Relaxed structures from a DFT study of As on P's site at the intrinsic stacking fault on (111) in GaP (F-43m)

They can include metastable forms, forms that only their symmetry keeps from distorting, and reference structures, such as a clean host or a free molecule. Many lattices were held, and may come from another functional. Learned potentials proposed many of the starting structures, and made any amorphous part.

A periodic cell with the fault and a point defect at one site (1 As, 96 Ga and 95 P atoms), relaxed in r2SCAN:
192
Lattice="11.5961 -6.695 0 0 13.3901 0 0 0 25.2799" pbc="T T T"
P 5.798 -3.347 2.348
P 9.664 -3.348 2.347
P 0.001 -0.001 2.348
P 3.867 0 2.348
P 1.934 3.348 2.348
P 5.801 3.348 2.348
P 9.664 3.347 2.348
P 0.001 6.693 2.348
P 7.732 6.694 2.348
P 1.934 10.042 2.348
P 7.732 0 2.35
P 3.866 6.695 2.35
Ga 7.731 -4.463 3.133
Ga 1.934 -1.117 3.136
Ga 5.799 -1.116 3.138
Ga 9.664 -1.117 3.138
Ga 0.001 2.232 3.136
Ga 3.868 2.232 3.133
Ga 7.733 2.231 3.138
Ga 1.934 5.578 3.138
Ga 5.8 5.58 3.138
Ga 9.664 5.579 3.136
Ga 0.001 8.925 3.133
Ga 3.866 8.926 3.138
P 7.727 -4.461 5.498
P 1.934 -1.117 5.502
P 5.798 -1.115 5.505
P 9.664 -1.117 5.505
P 0.001 2.232 5.502
P 3.87 2.234 5.498
P 7.732 2.232 5.505
P 1.933 5.578 5.505
P 5.799 5.579 5.505
P 9.664 5.578 5.502
P 0 8.921 5.499
P 3.865 8.927 5.505
Ga 9.659 -5.576 6.283
Ga 3.865 -2.232 6.294
Ga 7.73 -2.232 6.292
Ga 1.939 1.119 6.283
Ga 5.799 1.116 6.292
Ga 9.664 1.115 6.292
Ga 0 4.462 6.294
Ga 3.866 4.464 6.293
Ga 7.733 4.464 6.294
Ga 1.933 7.81 6.293
Ga 5.798 7.811 6.292
Ga 0.001 11.151 6.283
P 9.655 -5.576 8.645
P 1.941 1.12 8.645
P 0 11.149 8.646
P 3.864 -2.231 8.661
P 7.729 -2.232 8.659
P 5.798 1.117 8.659
P 9.663 1.115 8.659
P -0.001 4.461 8.661
P 3.865 4.463 8.659
P 7.732 4.464 8.661
P 1.931 7.809 8.659
P 5.797 7.811 8.658
Ga 0 0 9.393
Ga 5.797 -3.347 9.455
Ga 9.661 -3.348 9.454
Ga 3.866 0.001 9.454
Ga 7.73 0 9.452
Ga 1.934 3.347 9.454
Ga 5.799 3.348 9.455
Ga 9.664 3.346 9.454
Ga -0.001 6.693 9.455
Ga 3.865 6.695 9.452
Ga 7.73 6.696 9.454
Ga 1.932 10.041 9.454
P 5.795 -3.347 11.833
P 9.653 -3.334 11.832
P 3.882 0 11.832
P 7.73 0 11.829
P 5.8 3.349 11.833
P 9.656 3.333 11.832
P 1.941 3.361 11.833
P -0.001 6.691 11.833
P 3.865 6.695 11.829
P 7.714 6.695 11.832
P 1.94 10.026 11.832
As -0.001 13.389 11.83
Ga 9.615 -5.552 12.648
Ga 3.863 -2.232 12.631
Ga 7.723 -2.225 12.629
Ga 11.595 -2.234 12.631
Ga 1.98 1.143 12.648
Ga 5.807 1.118 12.629
Ga 9.66 1.106 12.63
Ga 3.871 4.47 12.629
Ga 7.732 4.464 12.631
Ga 1.934 7.8 12.629
Ga 5.788 7.812 12.629
Ga 0 11.101 12.648
P 9.656 -5.576 15.019
P 3.864 -2.232 15.008
P 7.729 -2.231 15.007
P 1.941 1.12 15.019
P 5.8 1.117 15.007
P 9.663 1.113 15.007
P 0 4.461 15.008
P 3.867 4.464 15.007
P 7.733 4.464 15.008
P 1.933 7.808 15.007
P 5.795 7.811 15.007
P 0 11.149 15.019
Ga 5.797 -3.347 15.798
Ga 9.661 -3.344 15.803
Ga 0.001 0 15.791
Ga 3.871 -0.001 15.803
Ga 7.73 0 15.8
Ga 5.799 3.348 15.798
Ga 9.661 3.343 15.804
Ga 1.935 3.352 15.804
Ga 0 6.693 15.798
Ga 3.865 6.695 15.8
Ga 7.726 6.695 15.803
Ga 1.935 10.038 15.804
P 5.799 -3.348 18.164
P 9.664 -3.345 18.167
P 0 -0.001 18.159
P 3.868 -0.001 18.167
P 7.732 0 18.165
P 1.933 3.349 18.168
P 5.798 3.347 18.164
P 9.662 3.345 18.168
P 0.001 6.695 18.164
P 3.866 6.695 18.165
P 7.729 6.694 18.167
P 1.935 10.041 18.168
Ga 7.731 -4.463 18.953
Ga 1.933 -1.116 18.951
Ga 5.8 -1.117 18.954
Ga 9.664 -1.114 18.954
Ga 0 2.231 18.951
Ga 3.866 2.231 18.954
Ga 7.73 2.231 18.955
Ga 1.934 5.58 18.955
Ga 5.797 5.578 18.954
Ga 9.664 5.579 18.951
Ga 0.001 8.926 18.954
Ga 3.868 8.926 18.954
P 7.732 -4.463 21.319
P 1.934 -1.116 21.318
P 5.8 -1.117 21.32
P 9.665 -1.115 21.32
P 0.001 2.231 21.318
P 3.867 2.231 21.32
P 7.731 2.231 21.321
P 1.934 5.58 21.321
P 5.798 5.578 21.32
P 9.664 5.579 21.318
P 0.001 8.926 21.32
P 3.867 8.926 21.32
Ga 9.664 -5.58 22.106
Ga 3.866 -2.231 22.107
Ga 7.733 -2.232 22.108
Ga 1.933 1.116 22.107
Ga 5.799 1.115 22.109
Ga 9.664 1.116 22.109
Ga 0.001 4.463 22.107
Ga 3.866 4.463 22.109
Ga 7.732 4.463 22.107
Ga 1.934 7.811 22.109
Ga 5.8 7.81 22.108
Ga 0.001 11.158 22.107
P 9.664 -5.579 24.473
P 3.866 -2.232 24.473
P 7.732 -2.232 24.474
P 1.934 1.116 24.473
P 5.799 1.115 24.475
P 9.665 1.115 24.475
P 0.001 4.463 24.473
P 3.867 4.463 24.475
P 7.732 4.463 24.473
P 1.934 7.811 24.475
P 5.799 7.81 24.474
P 0.001 11.158 24.473
Ga 5.799 -3.347 25.261
Ga 9.665 -3.348 25.261
Ga 0.001 0 25.262
Ga 3.866 0 25.262
Ga 7.732 0 25.263
Ga 1.934 3.347 25.262
Ga 5.8 3.348 25.262
Ga 9.665 3.348 25.262
Ga 0.001 6.694 25.262
Ga 3.867 6.695 25.263
Ga 7.732 6.695 25.261
Ga 1.934 10.043 25.262

A periodic cell with the fault and a point defect at one site (1 As, 96 Ga and 95 P atoms), relaxed in r2SCAN:
192
Lattice="11.5961 -6.695 0 0 13.3901 0 0 0 25.2799" pbc="T T T"
P 5.799 -3.347 2.35
P 0 0 2.35
P 3.866 0 2.349
P 7.732 0 2.349
P 1.933 3.348 2.35
P 9.664 3.347 2.349
P 3.867 6.695 2.349
P 7.731 6.695 2.349
P 9.665 -3.347 2.351
P 5.798 3.348 2.35
P 0.001 6.695 2.35
P 1.934 10.043 2.351
Ga 7.732 -4.463 3.138
Ga 1.933 -1.115 3.139
Ga 5.799 -1.115 3.138
Ga 9.664 -1.115 3.138
Ga 0.001 2.231 3.138
Ga 3.865 2.231 3.138
Ga 7.732 2.232 3.137
Ga 1.934 5.579 3.138
Ga 5.799 5.58 3.137
Ga 9.664 5.579 3.138
Ga 0.001 8.927 3.138
Ga 3.867 8.926 3.138
P 7.73 -4.462 5.504
P 1.933 -1.116 5.505
P 5.799 -1.116 5.504
P 9.664 -1.116 5.504
P 0 2.231 5.504
P 3.866 2.232 5.504
P 7.732 2.232 5.503
P 1.933 5.579 5.505
P 5.799 5.58 5.503
P 9.663 5.579 5.505
P 0.001 8.925 5.505
P 3.866 8.926 5.504
Ga 9.663 -5.579 6.291
Ga 3.865 -2.232 6.291
Ga 7.732 -2.231 6.293
Ga 1.933 1.116 6.294
Ga 5.8 1.117 6.29
Ga 9.664 1.116 6.293
Ga 0 4.463 6.291
Ga 3.867 4.464 6.291
Ga 7.731 4.463 6.293
Ga 1.934 7.811 6.293
Ga 5.799 7.811 6.293
Ga 0 11.157 6.291
P 7.732 -2.232 8.659
P 11.594 -2.231 8.655
P 1.933 1.116 8.659
P 5.801 1.116 8.655
P 9.664 1.115 8.659
P 3.868 4.465 8.655
P 7.73 4.463 8.659
P 1.933 7.811 8.659
P 5.798 7.811 8.659
P 9.66 7.811 8.655
P -0.001 11.155 8.656
P 3.865 11.155 8.655
Ga 3.871 -0.003 9.443
Ga 1.933 3.353 9.443
Ga 11.591 6.692 9.443
Ga 5.799 -3.348 9.452
Ga 9.664 -3.348 9.453
Ga 7.732 -0.001 9.453
Ga 5.798 3.347 9.452
Ga 9.662 3.346 9.453
Ga 0.001 6.695 9.452
Ga 3.866 6.696 9.453
Ga 7.73 6.695 9.453
Ga 1.933 10.043 9.454
P 5.799 -3.347 11.83
P 9.664 -3.349 11.832
P 3.872 -0.005 11.817
P 7.731 -0.001 11.83
P 5.797 3.346 11.831
P 9.662 3.347 11.83
P 1.932 3.356 11.817
P 0 6.696 11.83
P 3.865 6.696 11.83
P 7.729 6.694 11.83
P 11.587 6.689 11.818
P 1.933 10.044 11.832
Ga 3.866 -2.232 12.627
Ga 7.731 -2.232 12.628
Ga 1.931 1.114 12.57
Ga 5.798 1.114 12.627
Ga 9.663 1.115 12.626
Ga 0 4.464 12.626
Ga 3.864 4.464 12.626
Ga 7.729 4.462 12.628
Ga 11.594 4.462 12.627
Ga 1.932 7.812 12.628
Ga 5.798 7.811 12.626
Ga 9.662 7.809 12.627
P 7.734 -2.233 15.005
P 11.589 -2.217 15.004
As 1.932 1.116 15.006
P 5.815 1.115 15.005
P 9.664 1.115 15.003
P 11.586 4.449 15.005
P 3.873 4.479 15.004
P 7.728 4.462 15.005
P 1.933 7.814 15.005
P 5.798 7.811 15.003
P 9.647 7.81 15.005
P 3.874 11.144 15.005
Ga 9.666 -3.348 15.798
Ga 3.915 -0.028 15.816
Ga 7.74 -0.003 15.797
Ga 11.595 0.01 15.798
Ga 5.796 3.347 15.797
Ga 9.655 3.34 15.798
Ga 1.934 3.404 15.816
Ga 3.868 6.705 15.797
Ga 7.721 6.692 15.797
Ga 11.547 6.666 15.817
Ga 1.933 10.044 15.798
Ga 5.806 10.036 15.798
P 5.801 -3.348 18.164
P 9.664 -3.347 18.163
P 3.874 -0.005 18.176
P 7.733 -0.001 18.164
P 5.797 3.347 18.163
P 9.661 3.346 18.164
P 1.933 3.357 18.176
P 0.001 6.698 18.165
P 3.865 6.698 18.164
P 7.729 6.694 18.164
P 11.587 6.69 18.177
P 1.933 10.042 18.164
Ga 7.732 -4.465 18.952
Ga 1.933 -1.117 18.952
Ga 5.805 -1.119 18.962
Ga 9.665 -1.115 18.952
Ga -0.001 2.232 18.952
Ga 3.866 2.232 18.952
Ga 7.73 2.23 18.952
Ga 11.595 2.234 18.953
Ga 1.933 5.586 18.962
Ga 5.796 5.58 18.952
Ga 9.656 5.575 18.962
Ga 3.867 8.928 18.952
P 7.733 -4.463 21.319
P 1.933 -1.117 21.319
P 5.802 -1.118 21.326
P 9.665 -1.115 21.319
P 0 2.232 21.32
P 3.866 2.232 21.32
P 7.73 2.231 21.319
P 1.933 5.583 21.326
P 5.797 5.579 21.319
P 9.661 5.577 21.326
P 0 8.927 21.32
P 3.867 8.928 21.319
Ga 9.664 -5.579 22.109
Ga 3.866 -2.231 22.109
Ga 7.735 -2.233 22.11
Ga 1.933 1.116 22.107
Ga 5.798 1.116 22.109
Ga 9.663 1.117 22.108
Ga 0.001 4.463 22.109
Ga 3.865 4.464 22.109
Ga 7.728 4.462 22.111
Ga 1.934 7.815 22.111
Ga 5.799 7.811 22.107
Ga 0 11.158 22.109
P 9.664 -5.579 24.475
P 3.866 -2.232 24.476
P 7.733 -2.232 24.476
P 1.933 1.116 24.474
P 5.798 1.116 24.475
P 9.664 1.116 24.474
P 0.001 4.464 24.476
P 3.866 4.464 24.475
P 7.73 4.463 24.477
P 1.934 7.813 24.476
P 5.799 7.811 24.474
P 0.001 11.158 24.475
Ga 5.8 -3.347 25.263
Ga 9.665 -3.348 25.265
Ga 0.001 0 25.263
Ga 3.866 0 25.263
Ga 7.732 0 25.262
Ga 1.933 3.347 25.263
Ga 5.797 3.347 25.264
Ga 9.664 3.348 25.263
Ga 0.001 6.696 25.264
Ga 3.867 6.696 25.263
Ga 7.732 6.695 25.263
Ga 1.933 10.044 25.265

A periodic cell with the fault and a point defect at one site (1 As, 96 Ga and 95 P atoms), relaxed in r2SCAN:
192
Lattice="11.5961 -6.695 0 0 13.3901 0 0 0 25.2799" pbc="T T T"
P 5.798 -3.348 2.349
P 9.66 -3.345 2.342
P 0.001 0.001 2.346
P 3.867 0 2.346
P 7.731 0.001 2.349
P 1.934 3.349 2.346
P 9.665 3.348 2.349
P 5.803 3.35 2.342
P 0 6.695 2.349
P 3.866 6.695 2.349
P 7.732 6.696 2.349
P 1.933 10.038 2.342
Ga 7.732 -4.463 3.137
Ga 11.592 -4.459 3.128
Ga 5.799 -1.116 3.137
Ga 9.663 -1.115 3.137
Ga 3.872 2.235 3.127
Ga 7.732 2.233 3.137
Ga 1.933 5.579 3.138
Ga 5.8 5.58 3.137
Ga 9.665 5.58 3.138
Ga 0.001 8.927 3.137
Ga 3.866 8.926 3.137
Ga 1.934 12.268 3.128
P 7.731 -4.464 5.504
P 11.589 -4.458 5.491
P 5.8 -1.116 5.505
P 9.664 -1.116 5.504
P 3.875 2.237 5.49
P 7.731 2.233 5.504
P 1.933 5.581 5.505
P 5.798 5.579 5.504
P 9.663 5.579 5.505
P 0 8.928 5.505
P 3.865 8.927 5.504
P 1.934 12.265 5.491
Ga 1.934 1.116 6.233
Ga 9.663 -5.58 6.294
Ga 3.868 -2.231 6.294
Ga 7.733 -2.233 6.296
Ga 5.799 1.114 6.294
Ga 9.664 1.116 6.292
Ga 0.002 4.465 6.294
Ga 3.864 4.465 6.294
Ga 7.73 4.464 6.296
Ga 1.933 7.813 6.296
Ga 5.798 7.811 6.292
Ga -0.001 11.159 6.294
P 7.733 -2.233 8.662
P 11.588 -2.217 8.661
As 1.933 1.116 8.658
P 5.815 1.116 8.661
P 9.663 1.116 8.658
P 11.587 4.449 8.661
P 3.874 4.478 8.661
P 7.728 4.462 8.662
P 1.933 7.814 8.662
P 5.798 7.81 8.658
P 9.647 7.811 8.661
P 3.874 11.144 8.661
Ga 9.665 -3.348 9.459
Ga 3.914 -0.027 9.474
Ga 7.74 -0.002 9.456
Ga 11.593 0.01 9.455
Ga 5.797 3.347 9.46
Ga 9.657 3.341 9.456
Ga 1.933 3.404 9.474
Ga 3.868 6.705 9.456
Ga 7.722 6.693 9.456
Ga 11.548 6.668 9.474
Ga 1.933 10.045 9.459
Ga 5.805 10.035 9.455
P 9.664 -3.349 11.836
P 3.873 -0.005 11.845
P 7.732 -0.001 11.834
P 11.595 0.003 11.834
P 5.796 3.347 11.837
P 9.661 3.347 11.834
P 1.932 3.357 11.846
P 3.864 6.697 11.834
P 7.728 6.694 11.834
P 11.588 6.691 11.846
P 1.932 10.044 11.836
P 5.799 10.04 11.834
Ga 7.731 -2.233 12.63
Ga 11.593 -2.227 12.636
Ga 1.933 1.116 12.622
Ga 5.802 1.115 12.636
Ga 9.662 1.116 12.631
Ga 3.867 4.467 12.637
Ga 7.729 4.463 12.631
Ga 11.593 4.459 12.636
Ga 1.931 7.812 12.63
Ga 5.797 7.81 12.631
Ga 9.658 7.811 12.636
Ga 3.867 11.154 12.636
P 9.662 -5.578 15.011
P 7.73 -2.232 15.008
P 11.594 -2.23 15.011
P 1.933 1.116 15.002
P 5.8 1.117 15.011
P 9.663 1.116 15.008
P 3.867 4.464 15.012
P 7.731 4.464 15.008
P 1.932 7.811 15.008
P 5.798 7.811 15.008
P 0 11.156 15.011
P 3.866 11.156 15.011
Ga 5.799 -3.349 15.799
Ga 9.662 -3.347 15.801
Ga 0.001 0.001 15.796
Ga 3.865 0 15.797
Ga 7.732 0 15.8
Ga 1.933 3.347 15.797
Ga 5.8 3.348 15.801
Ga 9.663 3.347 15.8
Ga 0 6.697 15.8
Ga 3.865 6.696 15.8
Ga 7.73 6.695 15.8
Ga 1.933 10.041 15.801
P 5.798 -3.348 18.164
P 9.663 -3.347 18.166
P 0 0 18.162
P 3.865 0 18.162
P 7.731 0 18.164
P 1.932 3.347 18.162
P 5.798 3.348 18.166
P 9.663 3.347 18.165
P 0 6.695 18.164
P 3.865 6.695 18.165
P 7.73 6.695 18.165
P 1.933 10.042 18.166
Ga 7.73 -4.464 18.953
Ga 1.933 -1.115 18.951
Ga 5.798 -1.115 18.951
Ga 9.663 -1.116 18.953
Ga 0 2.231 18.951
Ga 3.865 2.231 18.951
Ga 7.731 2.231 18.953
Ga 1.933 5.579 18.951
Ga 5.798 5.579 18.953
Ga 9.664 5.579 18.95
Ga 0 8.927 18.953
Ga 3.866 8.927 18.953
P 7.731 -4.463 21.319
P 1.933 -1.116 21.317
P 5.798 -1.116 21.317
P 9.664 -1.115 21.319
P 0 2.232 21.317
P 3.866 2.232 21.318
P 7.731 2.232 21.319
P 1.933 5.579 21.317
P 5.798 5.579 21.319
P 9.664 5.579 21.317
P 0 8.927 21.319
P 3.866 8.927 21.319
Ga 9.664 -5.579 22.106
Ga 3.866 -2.231 22.106
Ga 7.731 -2.231 22.106
Ga 1.933 1.116 22.105
Ga 5.798 1.115 22.106
Ga 9.664 1.116 22.107
Ga 0.001 4.463 22.106
Ga 3.865 4.464 22.106
Ga 7.732 4.464 22.106
Ga 1.933 7.81 22.106
Ga 5.798 7.811 22.107
Ga 0 11.159 22.106
P 9.664 -5.579 24.472
P 3.866 -2.232 24.472
P 7.73 -2.231 24.472
P 1.933 1.116 24.472
P 5.799 1.116 24.472
P 9.664 1.116 24.474
P 0 4.464 24.472
P 3.866 4.464 24.472
P 7.733 4.465 24.472
P 1.933 7.81 24.472
P 5.799 7.811 24.474
P 0.001 11.158 24.472
Ga 5.799 -3.347 25.262
Ga 9.662 -3.346 25.257
Ga 0 0 25.26
Ga 3.866 0 25.26
Ga 7.731 0 25.262
Ga 1.933 3.348 25.26
Ga 5.801 3.349 25.257
Ga 9.665 3.348 25.262
Ga 0.001 6.695 25.262
Ga 3.866 6.695 25.262
Ga 7.732 6.696 25.262
Ga 1.933 10.041 25.257

A periodic cell with the fault and a point defect at one site (1 As, 96 Ga and 95 P atoms), relaxed in r2SCAN:
192
Lattice="11.5961 -6.695 0 0 13.3901 0 0 0 25.2799" pbc="T T T"
P 5.8 -3.348 2.354
P 9.664 -3.348 2.352
P 0 0 2.351
P 3.865 0 2.352
P 7.731 0 2.35
P 1.933 3.347 2.352
P 5.797 3.347 2.353
P 9.664 3.348 2.352
P 0 6.697 2.353
P 3.866 6.695 2.35
P 7.731 6.695 2.352
P 1.933 10.043 2.352
Ga 7.732 -4.464 3.141
Ga 1.933 -1.115 3.14
Ga 5.799 -1.115 3.139
Ga 9.663 -1.116 3.139
Ga 0 2.232 3.14
Ga 3.865 2.231 3.141
Ga 7.731 2.232 3.139
Ga 1.933 5.579 3.139
Ga 5.798 5.58 3.139
Ga 9.664 5.58 3.14
Ga 0 8.928 3.142
Ga 3.866 8.927 3.139
P 7.731 -4.464 5.507
P 1.933 -1.116 5.506
P 5.799 -1.116 5.505
P 9.664 -1.116 5.505
P 0 2.231 5.506
P 3.866 2.231 5.507
P 7.732 2.231 5.506
P 1.934 5.579 5.505
P 5.798 5.579 5.505
P 9.664 5.579 5.506
P 0.001 8.927 5.508
P 3.866 8.926 5.506
Ga 9.664 -5.579 6.295
Ga 3.866 -2.232 6.293
Ga 7.731 -2.231 6.294
Ga 1.933 1.116 6.295
Ga 5.799 1.116 6.294
Ga 9.664 1.115 6.294
Ga 0.001 4.463 6.292
Ga 3.866 4.464 6.294
Ga 7.731 4.463 6.293
Ga 1.934 7.81 6.294
Ga 5.798 7.811 6.294
Ga 0.001 11.158 6.295
P 9.664 -5.58 8.66
P 3.867 -2.233 8.658
P 7.731 -2.232 8.659
P 1.934 1.115 8.66
P 5.8 1.115 8.659
P 9.664 1.114 8.659
P 0.001 4.463 8.657
P 3.867 4.463 8.659
P 7.731 4.462 8.658
P 1.934 7.809 8.659
P 5.798 7.81 8.659
P 0.001 11.157 8.66
Ga 5.799 -3.348 9.453
Ga 9.664 -3.347 9.451
Ga 0.001 -0.001 9.454
Ga 3.867 -0.001 9.451
Ga 7.732 -0.001 9.454
Ga 1.934 3.348 9.451
Ga 5.799 3.347 9.452
Ga 9.663 3.346 9.451
Ga 0.001 6.694 9.452
Ga 3.866 6.694 9.454
Ga 7.73 6.694 9.451
Ga 1.935 10.041 9.451
P 5.799 -3.349 11.831
P 9.664 -3.345 11.827
P 0.001 -0.001 11.831
P 3.869 -0.002 11.827
P 7.732 -0.001 11.831
P 1.934 3.35 11.827
P 5.799 3.346 11.83
P 9.662 3.345 11.827
P 0.001 6.694 11.83
P 3.866 6.694 11.831
P 7.728 6.693 11.827
P 1.936 10.04 11.827
Ga 9.659 -5.577 12.618
Ga 3.866 -2.233 12.626
Ga 7.731 -2.233 12.627
Ga 1.938 1.118 12.617
Ga 5.799 1.115 12.627
Ga 9.664 1.114 12.627
Ga 0.001 4.462 12.626
Ga 3.866 4.463 12.627
Ga 7.731 4.462 12.626
Ga 1.933 7.81 12.627
Ga 5.798 7.81 12.627
Ga 0 11.152 12.617
P 9.656 -5.575 14.991
P 3.868 -2.233 15.004
P 7.732 -2.232 15.004
P 1.942 1.12 14.991
P 5.799 1.115 15.004
P 9.664 1.115 15.004
P 0.001 4.464 15.003
P 3.866 4.463 15.004
P 7.731 4.462 15.004
P 1.934 7.811 15.004
P 5.799 7.81 15.004
P 0.001 11.148 14.991
Ga 0.001 0 15.737
Ga 5.801 -3.349 15.796
Ga 9.666 -3.347 15.795
Ga 3.867 -0.003 15.795
Ga 7.732 -0.001 15.795
Ga 1.933 3.349 15.795
Ga 5.798 3.346 15.796
Ga 9.663 3.348 15.796
Ga 0.001 6.696 15.796
Ga 3.867 6.695 15.795
Ga 7.731 6.692 15.795
Ga 1.936 10.043 15.795
P 5.8 -3.349 18.163
P 9.657 -3.334 18.162
As 0 0 18.163
P 3.881 0 18.162
P 7.731 0 18.161
P 5.797 3.347 18.162
P 9.656 3.334 18.163
P 1.94 3.361 18.162
P 0.001 6.697 18.162
P 3.866 6.695 18.161
P 7.716 6.694 18.162
P 1.941 10.029 18.162
Ga 7.732 -4.464 18.953
Ga 1.981 -1.144 18.972
Ga 5.808 -1.118 18.952
Ga 9.662 -1.107 18.952
Ga 3.865 2.232 18.953
Ga 7.725 2.225 18.952
Ga 0.001 2.287 18.972
Ga 1.936 5.588 18.952
Ga 5.79 5.577 18.952
Ga 9.616 5.551 18.972
Ga 0 8.927 18.953
Ga 3.872 8.92 18.952
P 7.73 -4.463 21.319
P 1.942 -1.121 21.334
P 5.8 -1.117 21.32
P 9.664 -1.114 21.32
P 0 2.242 21.333
P 3.866 2.232 21.319
P 7.729 2.231 21.32
P 1.932 5.581 21.32
P 5.797 5.578 21.32
P 9.655 5.574 21.334
P 0 8.926 21.319
P 3.867 8.927 21.32
Ga 9.662 -5.578 22.108
Ga 3.872 -2.235 22.119
Ga 7.733 -2.231 22.109
Ga 1.935 1.117 22.108
Ga 5.798 1.114 22.109
Ga 9.663 1.117 22.109
Ga 0 4.471 22.119
Ga 3.864 4.464 22.109
Ga 7.725 4.46 22.119
Ga 1.934 7.812 22.109
Ga 5.799 7.809 22.109
Ga 0 11.157 22.108
P 9.663 -5.579 24.475
P 3.87 -2.233 24.483
P 7.732 -2.232 24.476
P 1.933 1.116 24.475
P 5.798 1.115 24.475
P 9.664 1.117 24.475
P 0 4.468 24.483
P 3.865 4.463 24.475
P 7.727 4.461 24.483
P 1.933 7.812 24.476
P 5.799 7.81 24.476
P 0 11.158 24.475
Ga 5.802 -3.349 25.268
Ga 9.664 -3.347 25.265
Ga 0 0 25.264
Ga 3.866 0 25.265
Ga 7.731 0 25.263
Ga 1.933 3.348 25.265
Ga 5.795 3.346 25.268
Ga 9.664 3.348 25.265
Ga 0.001 6.699 25.268
Ga 3.866 6.695 25.263
Ga 7.731 6.695 25.265
Ga 1.933 10.043 25.265
